Relaxed structures: amorphous Al56Si44 oxynitride with 10% N

A learned potential made each cell by melting and quenching, and set its density. DFT then relaxed only the atoms.

A cell of the glass (Al17N5O44Si13), relaxed in r2SCAN:
79
Lattice="9.9686 0 0 0 9.9686 0 0 0 9.9686" pbc="T T T"
O 1.955 3.862 0.016
Si 3.188 6.95 0.08
Al 2.52 9.665 0.239
O 8.359 9.803 0.235
O 6.454 1.87 0.294
O 9.476 2.883 0.307
Al 6.349 3.729 0.441
O 7.119 7.273 0.432
O 0.888 0.196 0.574
O 4.647 3.54 0.599
O 3.865 0.66 0.738
Al 8.416 6.015 0.835
O 2.148 7.928 0.917
Si 3.204 4.134 1.046
O 3.544 5.736 1.036
Si 5.297 1.046 1.251
O 7.663 4.433 1.545
Al 7.752 8.644 1.558
O 6.229 9.729 1.689
O 9.131 7.444 1.766
Al 8.826 3.063 1.886
Al 0.906 7.249 2.203
O 0.997 5.584 2.483
O 2.92 3.642 2.554
O 5.319 1.709 2.751
O 8.107 1.746 2.894
O 0.161 3.039 3.068
Al 1.449 4.19 3.318
Al 6.785 0.681 3.389
O 7.628 9 3.443
O 1.279 7.997 3.713
O 6.203 4.124 3.883
Al 9.445 1.829 4.139
O 0.277 0.347 4.212
Al 5.176 2.723 4.213
O 8.803 5.002 4.768
Si 0.703 8.936 4.834
Si 7.193 4.907 4.863
Al 7.638 8.09 4.91
O 6.683 6.51 4.968
N 6.354 1.484 5.127
O 3.747 2.828 5.128
O 1.378 4.017 5.155
O 9.283 8.191 5.632
N 8.976 2.232 5.882
O 6.257 8.709 5.867
Si 2.53 3.195 6.067
O 1.669 9.089 6.125
Si 7.311 2.443 6.213
Al 9.913 4.754 6.198
O 3.766 6.767 6.231
Al 5.42 7.161 6.152
N 6.888 4.155 6.406
O 4.085 0.271 6.61
O 1.08 6.232 6.602
Al 5.799 0.302 6.679
N 1.76 1.782 6.744
Si 2.538 0.234 6.998
O 2.98 4.39 7.093
Si 2.659 5.98 7.112
Si 0.108 2.128 7.215
Al 9.797 7.37 7.221
O 8.599 6.036 7.256
O 6.823 1.676 7.586
Si 7.195 5.275 7.665
O 6.132 6.612 7.718
N 0.123 3.717 7.793
O 9.407 0.974 8.272
O 6.351 9.421 8.407
O 2.367 9.683 8.493
O 2.569 6.471 8.638
O 9.827 8.376 8.59
Al 7.343 0.808 9.053
O 7.003 4.627 9.089
Al 6.03 7.833 9.126
Si 9.828 9.767 9.405
Si 0.377 4.015 9.478
O 4.427 7.902 9.723
O 9.745 5.488 9.828

A cell of the glass (Al17N5O44Si13), relaxed in r2SCAN:
79
Lattice="9.9686 0 0 0 9.9686 0 0 0 9.9686" pbc="T T T"
O 8.837 9.722 0.086
O 3.977 4.367 0.24
O 1.341 5.177 0.178
O 6.292 6.957 0.277
Al 7.642 5.816 0.359
Al 7.481 8.521 0.436
O 1.56 8.234 0.664
Al 5.428 0.147 0.784
Si 3.138 8.003 0.831
O 8.645 7.209 0.879
O 0.513 1.795 1.024
Si 2.757 5.071 1.015
O 7.525 4.37 1.256
O 3.283 6.532 1.546
Al 0.24 7.598 1.582
N 3.969 9.329 1.616
Al 8.671 0.533 1.673
O 6.966 9.746 1.679
O 5.54 3.027 2.439
Si 7.117 3.377 2.437
O 9.739 9.166 2.445
O 8.122 2.026 2.48
N 2.44 4.132 2.505
Al 1.315 2.387 2.555
O 0.529 6.251 2.619
O 2.996 1.632 2.914
Si 3.566 0.028 3.144
Al 3.988 3.151 3.224
O 0.141 3.568 3.327
Si 1.065 4.943 3.341
O 0.395 1.23 3.724
Si 0.598 9.566 3.82
O 7.583 3.921 3.926
N 2.264 9.139 3.923
O 4.901 0.333 4.053
Al 8.878 2.474 4.268
O 4.555 3.371 4.939
O 1.297 5.247 4.861
O 7.001 1.848 5.026
O 9.693 8.975 5.007
O 7.108 9.157 5.111
Si 6.091 0.462 5.208
Al 6.422 3.725 5.308
Si 2.638 8.675 5.62
O 6.015 5.449 5.668
O 4.132 8.06 5.711
Si 8.392 8.421 5.833
O 8.275 6.842 5.924
O 9.602 2.192 6.008
O 1.668 7.498 6.15
Al 4.731 6.497 6.239
O 2.311 2.827 6.258
Si 1.76 5.888 6.262
O 2.209 0.065 6.367
Si 3.655 3.69 6.371
Al 1.277 1.494 6.547
N 3.347 5.353 6.506
O 5.426 0.582 6.661
O 7.584 3.975 6.735
Al 7.371 5.776 6.959
O 0.705 5.413 7.339
O 8.593 8.92 7.341
Al 8.654 2.806 7.399
O 4.635 3.209 7.579
O 5.835 6.813 7.686
Al 6.055 0.837 8.226
O 7.746 1.486 8.154
O 0.537 1.029 8.255
Al 8.949 0.176 8.404
O 8.34 5.582 8.721
O 9.796 3.286 8.806
Al 0.138 5.078 8.871
Si 5.441 7.674 9.013
Al 4.093 2.952 9.228
N 6.149 9.205 9.201
O 2.439 2.398 9.283
O 3.858 7.766 9.32
Si 0.901 2.15 9.441
O 5.201 1.598 9.67

A cell of the glass (Al17N5O46Si14), relaxed in r2SCAN:
82
Lattice="10.1109 0 0 0 10.1109 0 0 0 10.1109" pbc="T T T"
Al 8.38 8.329 0.12
O 7.013 7.005 0.189
O 2.92 1.781 0.372
O 9.441 7.02 0.548
Al 2.771 10.066 0.833
Si 7.74 1.08 0.876
N 2.449 4.55 1.12
O 9.379 4.668 1.061
Si 5.647 3.354 1.249
O 7.81 9.594 1.177
Al 7.956 5.829 1.318
O 6.468 1.971 1.448
O 1.13 10.101 1.384
O 6.56 4.65 1.493
O 9.097 1.711 1.591
Si 2.624 2.913 1.562
O 3.803 9.364 2.072
O 4.231 2.96 2.238
Si 0.341 1.055 2.279
O 2.715 7.006 2.301
N 1.244 2.532 2.5
Al 9.868 3.811 2.561
Si 2.352 5.46 2.595
Si 3.891 7.983 2.899
O 8.215 6.905 3.097
N 5.319 7.1 3.132
O 0.768 5.381 3.204
O 9.98 0.369 3.682
O 8.541 3.749 3.732
O 3.467 4.909 3.672
Si 6.798 7.612 3.824
Al 4.298 2.99 4.096
O 4.539 1.253 4.212
O 5.815 3.962 4.204
Al 9.834 6.619 4.168
O 6.809 9.135 4.311
Al 5.1 5.646 4.385
O 3.385 8.372 4.473
Si 7.345 3.457 4.817
N 0.753 8.018 4.753
Si 0.468 9.662 4.944
Al 3.586 10.103 4.892
O 7.083 1.915 5.116
O 6.679 6.463 5.055
O 1.883 0.527 5.299
Al 6.271 0.388 5.351
O 3.22 3.194 5.65
O 9.401 5.66 5.694
Al 2.22 7.448 5.746
O 4.46 5.554 6.042
O 7.439 4.376 6.176
Al 1.88 2.099 6.335
N 1.877 5.69 6.335
O 9.718 9.906 6.304
O 4.676 10.007 6.267
Si 7.656 6.046 6.375
O 8.307 7.636 6.39
O 0.642 3.304 6.488
Si 3.219 4.672 6.512
Si 0.39 4.906 6.746
O 7.214 10.062 6.895
Si 8.534 9.074 7.06
O 2.842 8.308 7.196
O 2.675 1.406 7.741
O 6.79 6.221 7.803
Al 3.715 9.983 7.805
O 3.284 4.062 8.11
O 9.952 5.18 8.249
Al 6.496 0.231 8.509
O 4.938 1.039 8.615
O 8.743 8.897 8.638
O 5.847 8.671 8.715
Al 2.948 7.607 8.823
Al 3.807 2.366 8.887
Si 6.053 7.089 8.951
O 4.466 6.544 9.208
O 7.601 1.224 9.4
O 1.97 6.312 9.45
O 3.102 9.242 9.44
Al 3.42 5.079 9.678
Al 0.254 5.725 9.875
O 4.761 3.613 9.966

A cell of the glass (Al17N5O44Si13), relaxed in r2SCAN:
79
Lattice="9.9686 0 0 0 9.9686 0 0 0 9.9686" pbc="T T T"
Al 5.523 4.915 0.018
N 7.294 0.617 0.066
O 2.999 8.347 0.063
Si 1.572 9.059 0.264
Al 1.207 1.641 0.362
O 0.439 4.763 0.555
O 3.802 2.411 0.835
Al 0.4 6.56 0.846
Si 4.233 7.675 0.794
O 5.386 8.78 0.813
O 8.541 6.558 1.027
O 8.206 3.45 1.279
O 5.658 3.969 1.415
Si 6.397 9.949 1.361
N 1.404 0.147 1.516
Si 9.69 3.795 1.791
N 0.725 2.511 2.02
Si 4.906 2.663 2.022
O 5.754 1.272 2.086
O 1.442 7.007 2.077
O 4.004 6.963 2.227
O 7.256 9.108 2.419
Si 0.79 0.991 2.84
Al 8.27 6.291 2.886
O 9.554 4.983 2.994
Si 2.626 6.788 3.141
O 9.344 0.394 3.391
O 4.359 2.922 3.478
O 8.964 7.675 3.618
Si 8.302 9.153 3.665
O 2.378 5.323 3.801
O 6.943 5.685 3.825
O 1.701 1.096 4.207
O 2.609 7.874 4.289
Al 0.812 4.917 4.383
O 0.442 3.323 4.904
O 7.493 9.414 5.015
Al 4.357 3.18 5.152
Si 6.378 5.661 5.325
Si 1.458 2.181 5.383
O 5.088 4.727 5.661
O 2.837 2.8 5.921
O 0.354 5.875 5.875
Al 3.128 8.32 5.85
Al 6.141 8.811 5.907
N 4.44 9.474 5.918
O 6.265 7.08 6.026
O 5.513 2.309 6.251
O 7.414 4.743 6.355
O 0.635 1.409 6.633
O 3.244 6.766 6.842
O 1.406 8.445 6.768
Al 9.036 5.167 6.893
Al 4.934 0.798 7.025
Al 1.426 6.69 7.089
Al 6.189 3.586 7.279
O 9.842 3.781 7.537
Al 0.676 9.82 7.516
O 6.416 9.795 7.489
Al 9.213 2.109 7.683
O 8.916 0.196 7.869
O 7.503 2.705 8.199
Al 3.67 5.697 8.182
O 9.19 6.244 8.274
O 1.888 5.505 8.401
O 4.191 1.325 8.472
N 4.654 4.052 8.538
Si 7.536 9.661 8.647
Al 0.911 4.11 8.923
O 1.488 0.232 9.015
O 7.555 8.097 9.029
Si 3.76 2.66 9.188
O 2.118 2.863 9.172
O 6.955 5.472 9.232
O 9.689 2.2 9.429
Si 8.039 6.625 9.377
O 4.492 6.385 9.713
O 0.509 7.931 9.748
Al 7.961 2.314 9.965

A cell of the glass (Al17N5O46Si14), relaxed in r2SCAN:
82
Lattice="10.1109 0 0 0 10.1109 0 0 0 10.1109" pbc="T T T"
Si 10.05 1.472 0.611
O 2.679 7.386 0.738
Al 3.79 9.072 0.744
O 4.297 2.594 0.982
Si 9.195 8.668 1.188
N 0.204 9.936 1.206
O 6.901 6.036 1.253
O 5.126 8.652 1.641
O 3.033 0.33 1.741
O 9.786 7.245 1.737
O 9.755 2.358 1.911
Al 6.435 7.678 1.938
Si 3.713 1.834 2.245
O 7.892 8.759 2.25
O 7.252 3.335 2.394
Al 2.472 6.767 2.449
Al 1.464 9.895 2.536
Al 7.001 5.131 2.886
O 1.229 5.644 2.881
O 2.544 2.712 2.975
Si 9.876 6.243 3.007
O 4.008 6.276 3.024
O 8.814 4.997 3.098
Al 8.935 3.127 3.182
O 4.889 1.582 3.339
O 1.902 8.321 3.285
Al 6.287 2.539 3.61
N 6.5 6.995 3.698
O 1.15 0.788 3.863
Al 7.827 8.356 4.132
Si 1.579 2.275 4.225
O 6.034 4.231 4.226
Si 4.827 6.947 4.248
O 9.344 7.121 4.321
O 7.739 1.964 4.523
O 0.145 3.104 4.561
N 4.036 8.369 4.786
O 6.655 9.726 4.84
Si 2.356 8.24 4.983
O 8.944 9.543 4.959
O 1.715 6.829 5.433
Si 7.927 0.642 5.541
O 2.321 2.44 5.642
O 4.692 5.987 5.579
Al 5.087 9.517 5.651
Si 5.617 4.7 5.752
Al 0.054 6.715 5.937
O 1.71 9.383 5.903
Al 0.041 9.563 6.33
O 9.556 1.189 6.437
O 9.576 5.1 6.433
Al 10.039 2.985 6.481
O 4.976 3.444 6.451
O 6.942 5.215 6.502
O 4.458 0.789 6.637
Al 3.667 2.364 6.713
O 7.22 0.709 7.056
N 9.566 7.976 7.156
O 5.552 8.719 7.19
Si 8.245 4.898 7.379
O 8.378 3.259 7.503
O 1.014 3.371 7.782
Al 5.429 0.215 8.051
O 3.14 6.918 8.315
Al 7.764 1.809 8.371
Al 4.63 7.792 8.354
O 3.443 2.787 8.518
Si 9.288 7.312 8.687
N 8.221 5.88 8.774
O 6.04 1.628 8.979
Si 1.921 3.31 9.082
O 4.282 9.408 9.209
O 0.623 6.807 9.275
O 5.75 6.952 9.334
O 6.068 4.304 9.464
Si 2.166 6.444 9.484
O 8.885 1.438 9.61
Al 4.994 2.942 9.568
O 2.227 4.805 9.743
Si 6.729 5.754 9.696
O 8.627 8.341 9.806
O 1.321 2.176 10.09

A cell of the glass (Al17N5O44Si13), relaxed in r2SCAN:
79
Lattice="9.9686 0 0 0 9.9686 0 0 0 9.9686" pbc="T T T"
N 4.312 0.849 0.272
O 8.675 7.304 0.466
Al 1.138 9.367 0.539
O 1.912 3.685 0.707
O 3.553 6.781 0.831
O 5.976 5.043 1.144
O 9.355 5.063 1.062
N 6.938 1.427 1.24
Al 1.418 2.155 1.219
O 9.655 9.557 1.407
Si 9.517 6.662 1.671
O 1.113 6.925 1.716
N 2.599 9.085 1.663
Si 3.721 0.373 1.817
Al 8.531 0.788 1.783
O 9.711 2.228 1.792
Si 2.636 7.464 2.021
Al 9.176 3.796 2.259
O 2.651 1.634 2.426
O 5.001 2.981 2.569
Si 5.991 4.306 2.583
O 7.541 3.804 2.849
O 4.834 0.338 2.987
Al 6.236 1.405 3.018
O 8.898 6.702 3.147
O 7.846 0.565 3.45
Al 3.404 2.92 3.386
O 3.041 7.028 3.518
O 2.222 4.15 3.637
O 9.659 3.986 3.945
O 5.499 5.021 3.918
O 6.52 2.496 4.701
Al 8.173 3.163 4.75
Si 1.08 4.414 4.726
Si 9.421 7.127 4.674
O 9.674 8.713 4.751
Al 8.734 0.211 4.916
N 0.893 6.132 5.029
O 3.877 2.783 5.15
Si 2.518 6.844 5.064
Al 5.379 3.779 5.204
O 9.204 1.833 5.379
O 8.028 6.894 5.585
O 2.464 8.284 5.803
O 3.541 5.903 5.907
O 1.278 3.31 6.009
O 5.054 8.61 6.027
Al 6.733 8.171 6.24
O 8.446 4.114 6.286
O 7.574 9.759 6.27
Al 2.838 2.232 6.486
O 5.878 4.711 6.57
Si 3.624 8.911 6.763
Al 9.592 2.848 6.965
Al 7.547 5.557 6.967
Al 4.864 6.133 7.044
N 3.195 0.519 7.187
O 6.421 6.933 7.408
Si 7.84 0.375 7.851
O 8.941 1.507 7.907
O 2.842 2.86 8.148
O 9.122 6.387 8.115
O 3.783 7.7 8.073
O 6.445 0.789 8.526
O 0.128 3.805 8.481
O 8.298 8.921 8.46
O 7.339 4.791 8.842
O 4.717 5.517 8.84
O 2.14 5.717 8.756
Al 3.1 1.191 8.901
Al 1.838 4.033 9.005
Si 9.291 7.787 8.979
Al 9.047 4.986 9.226
Si 3.398 6.555 9.22
O 0.827 8.293 9.152
O 5.51 3.027 9.419
Si 5.887 4.554 9.563
O 1.586 1.001 9.857
Si 5.874 1.473 9.935
